Relaxed surfaces of NiTe3 (P-3m1)

Miller indices refer to the conventional cell with roughly a = 8.0 Å, c = 5.4 Å. A slab's termination, or an adsorbate's site, needn't be the most stable one. Unless it was free, the lattice is the bulk crystal's, which may come from another functional.

A (0001) slab (6 Ni and 18 Te atoms), relaxed in r2SCAN+rVV10:
24
Lattice="7.9805 0 0 -3.9902 6.9113 0 0 0 22.5369" pbc="T T F"
Te 2.342 1.352 7.179
Te 5.639 1.352 7.179
Te 3.99 4.207 7.179
Te 0 4.608 7.347
Te 0 0 8.395
Ni -1.977 3.466 8.654
Ni 1.977 3.466 8.654
Ni 0 6.89 8.654
Te 3.99 2.304 10.055
Te 0 2.509 10.054
Te -1.818 5.657 10.054
Te 1.818 5.657 10.054
Te 2.173 1.254 12.483
Te 5.808 1.254 12.483
Te 3.99 4.403 12.483
Te 0 4.608 12.482
Ni 3.99 0.021 13.883
Ni 2.013 3.445 13.883
Ni 5.967 3.445 13.883
Te 0 0 14.142
Te 3.99 2.304 15.189
Te 0 2.704 15.358
Te -1.649 5.559 15.358
Te 1.649 5.559 15.358

A (01-12) slab (15 Ni and 45 Te atoms), relaxed in r2SCAN+rVV10 with the first 24 atoms held:
60
Lattice="7.9805 0 0 0 14.8333 0 0 0 27.4554" pbc="T T F"
Te 0 8.673 11.468
Te 3.99 8.47 11.698
Te 0 3.905 11.921
Ni 3.99 3.905 11.921
Te 3.99 14.174 12.145
Te 0 13.971 12.375
Te 2.231 5.631 12.803
Te 5.749 5.631 12.803
Ni 1.995 0.685 13.175
Ni 5.985 0.685 13.175
Te 1.759 10.572 13.547
Te 6.222 10.572 13.547
Te 3.99 2.233 13.975
Te 0 2.029 14.205
Ni 0 12.298 14.429
Te 3.99 12.298 14.429
Te 0 7.734 14.653
Te 3.99 7.53 14.882
Te 1.759 14.024 15.31
Te 6.222 14.024 15.31
Ni 1.995 9.078 15.683
Ni 5.985 9.078 15.683
Te 2.231 4.132 16.055
Te 5.749 4.132 16.055
Te 3.99 12.424 7.104
Te 0 11.989 7.458
Ni 1.945 13.339 8.383
Ni 6.035 13.339 8.383
Te 1.678 8.57 8.549
Te 6.302 8.57 8.549
Te 3.99 0.006 8.673
Te 0 14.816 8.872
Te 3.99 10.268 9.368
Ni 0 10.348 9.494
Te 0 5.772 9.662
Te 3.99 5.614 9.831
Te 1.792 11.949 10.475
Te 6.189 11.949 10.475
Ni 1.998 7.109 10.686
Ni 5.982 7.109 10.686
Te 2.255 2.194 11.026
Te 5.726 2.194 11.026
Te 0 10.696 16.52
Te 3.99 10.326 16.767
Ni 3.99 5.846 16.928
Te 3.99 1.188 17.033
Te 0 1.196 17.126
Te 0 5.876 17.072
Te 2.268 7.617 17.815
Te 5.712 7.617 17.815
Ni 2.046 2.589 18.059
Ni 5.935 2.589 18.059
Te 1.693 12.608 18.466
Te 6.287 12.608 18.466
Te 3.99 4.123 18.928
Ni 0 14.353 19.089
Te 0 3.774 19.255
Te 3.99 13.929 19.806
Te 1.755 1.05 20.103
Te 6.226 1.05 20.103

A (01-11) slab (9 Ni and 27 Te atoms), relaxed in r2SCAN+rVV10 with the first 12 atoms held:
36
Lattice="7.9805 0 0 -3.9902 8.7595 0 0 0 25.8282" pbc="T T F"
Te 3.99 2.304 11.376
Te 0 2.174 11.655
Ni 1.995 3.886 11.978
Ni 5.985 3.886 11.978
Te 3.99 5.598 12.302
Te 0 5.469 12.58
Te -2.231 8.014 13.751
Te 2.231 8.014 13.751
Ni 0 1.16 14.101
Te 3.99 1.16 14.101
Te 1.759 3.066 14.452
Te 6.222 3.066 14.452
Te 0 7.877 7.098
Te 3.99 7.684 7.41
Ni 1.955 0.434 7.992
Ni 6.025 0.434 7.992
Te 0 1.992 7.987
Te 3.99 1.958 8.011
Te 2.268 4.705 9.466
Te 5.713 4.705 9.466
Te 0 6.572 9.782
Ni 3.99 6.642 9.85
Te -2.241 8.449 10.386
Te 2.241 8.449 10.386
Te 3.99 5.541 15.529
Te 0 5.498 15.621
Ni -2.02 7.094 16.127
Ni 2.02 7.094 16.127
Te 0 0.206 16.55
Te 0 8.518 16.987
Te 1.687 2.583 17.827
Te 6.293 2.583 17.827
Ni 0 4.442 17.956
Te -1.773 6.181 18.506
Te 1.773 6.181 18.506
Te 3.99 4.232 18.834

A (02-21) slab (12 Ni and 36 Te atoms), relaxed in r2SCAN+rVV10:
48
Lattice="7.9805 0 0 -3.9902 12.7913 0 0 0 23.5874" pbc="T T F"
Te -0.001 0.064 6.831
Te -0.001 5.053 7.11
Te -0.001 7.923 7.136
Te 2.284 1.866 7.273
Te 5.696 1.864 7.275
Te 3.989 8.034 7.419
Te 3.989 4.8 7.733
Ni 2.037 6.475 7.725
Ni 5.941 6.475 7.723
Ni 3.989 0.109 7.751
Te -1.735 11.075 7.802
Te 1.733 11.076 7.801
Te -0.001 4.524 10.321
Te 2.247 6.496 10.262
Te 5.733 6.495 10.261
Te 3.99 12.688 10.321
Ni 3.991 4.587 10.378
Te 0 9.356 10.364
Ni -2.02 11.011 10.385
Ni 2.019 11.012 10.385
Te 0 12.729 10.436
Te 3.989 9.259 10.492
Te 2.262 2.661 10.617
Te 5.72 2.66 10.618
Te -2.262 10.924 12.97
Te 2.26 10.925 12.97
Te 3.991 4.326 13.096
Te 0 0.856 13.152
Ni 2.02 2.574 13.202
Ni 5.961 2.574 13.202
Te 0 4.23 13.223
Ni 3.99 8.999 13.21
Te 3.99 0.898 13.267
Te 2.248 7.09 13.326
Te 5.734 7.09 13.325
Te 0.001 9.062 13.267
Ni 0.001 0.685 15.837
Te 1.735 2.51 15.785
Te 6.247 2.51 15.786
Ni -2.037 7.111 15.863
Ni 2.039 7.11 15.864
Te 3.991 8.785 15.854
Te 3.992 5.552 16.168
Te -2.284 11.72 16.314
Te 2.285 11.722 16.313
Te 0.001 5.662 16.451
Te 0.001 8.533 16.477
Te 3.991 0.73 16.757
